Relaxed structures: In0.0625Ga0.9375As/Al0.4375Ga0.5625As0.75Sb0.25 on GaAs(001)

Each layer is strained to the substrate's lattice, and an alloy is one quasirandom cell.

A superlattice of the two layers (Al10As42Ga36In2Sb6), relaxed in r2SCAN:
96
Lattice="7.9917 0 0 0 7.9917 0 0 0 34.7853" pbc="T T T"
Ga 7.987 4.003 0.664
In 7.962 7.971 0.704
Ga 4.03 0.069 0.815
Ga 3.997 3.925 0.762
As 1.974 3.987 2.144
As 2.062 0.01 2.233
As 6.015 3.99 2.151
As 5.934 0.012 2.291
Ga 1.987 2.016 3.612
Ga 6.005 2.033 3.635
Ga 2.01 5.977 3.594
Ga 5.982 5.965 3.615
As 0.005 2.005 5.045
As 3.991 2.017 5.022
As 0.004 5.99 5.013
As 3.991 5.977 5.028
Ga 3.995 0.003 6.43
Ga 0.003 4.004 6.449
Ga 3.993 3.995 6.435
Ga 0 7.987 6.444
As 2.014 3.999 7.842
As 5.978 3.999 7.842
As 2.002 0 7.861
As 5.99 0 7.862
Ga 2.016 2.016 9.262
Ga 5.977 2.013 9.267
Ga 2.017 5.979 9.263
Ga 5.977 5.981 9.269
As 0.005 2.092 10.633
As 0.005 5.905 10.632
As 3.992 2.002 10.714
As 3.993 5.994 10.711
In 0.02 0.003 12.14
Ga 0.002 3.999 12.143
Ga 3.996 4.001 12.141
Ga 3.986 7.991 12.13
As 5.9 0 13.608
As 2.004 4.002 13.578
As 5.99 4.002 13.57
As 2.101 7.991 13.663
Ga 2.033 2.018 15.027
Ga 5.962 1.992 14.985
Ga 2.021 5.979 15.043
Ga 5.977 6.007 14.999
As 7.973 1.986 16.374
As 7.972 6.019 16.415
As 4.019 2.005 16.47
As 4.021 5.993 16.463
Ga 7.987 0.03 17.849
Al 7.895 3.983 17.768
Al 4.102 4.005 17.859
Ga 4.002 7.988 17.899
As 1.975 0.027 19.303
As 6.016 0.012 19.307
Sb 1.97 3.986 19.32
As 6.031 3.983 19.327
Ga 6.082 6.003 20.717
Ga 6 1.988 20.769
Ga 1.892 6.097 20.786
Al 1.992 1.903 20.858
As 4.014 1.979 22.227
As 7.972 1.986 22.228
Sb 4.004 6.009 22.26
As 7.967 6.01 22.273
Ga 7.968 0.03 23.678
Ga 4 3.887 23.741
Al 7.984 3.969 23.667
Ga 4.014 0.107 23.763
As 1.975 0.062 25.122
As 6.015 0.062 25.134
As 1.975 3.927 25.129
As 6.012 3.941 25.141
Al 1.993 5.995 26.43
Ga 5.998 6.018 26.447
Al 6.006 1.979 26.639
Al 1.982 1.989 26.652
As 4.007 1.954 28.061
As 7.978 1.972 28.074
Sb 4.002 6.011 28.064
Sb 7.985 6.003 28.085
Al 4.105 3.877 29.531
Ga 7.989 0.101 29.637
Al 7.893 3.866 29.565
Ga 3.996 0.076 29.653
As 1.984 0.074 31.087
As 6.004 0.051 31.08
Sb 2.017 3.944 31.053
As 5.985 3.928 31.06
Ga 6.046 5.979 32.413
Ga 1.927 6.078 32.49
Ga 5.973 1.999 32.58
Al 2.021 1.927 32.675
As 7.964 5.919 33.912
As 7.971 2.066 33.978
Sb 4.009 6.017 34.021
As 4.019 1.973 34.089
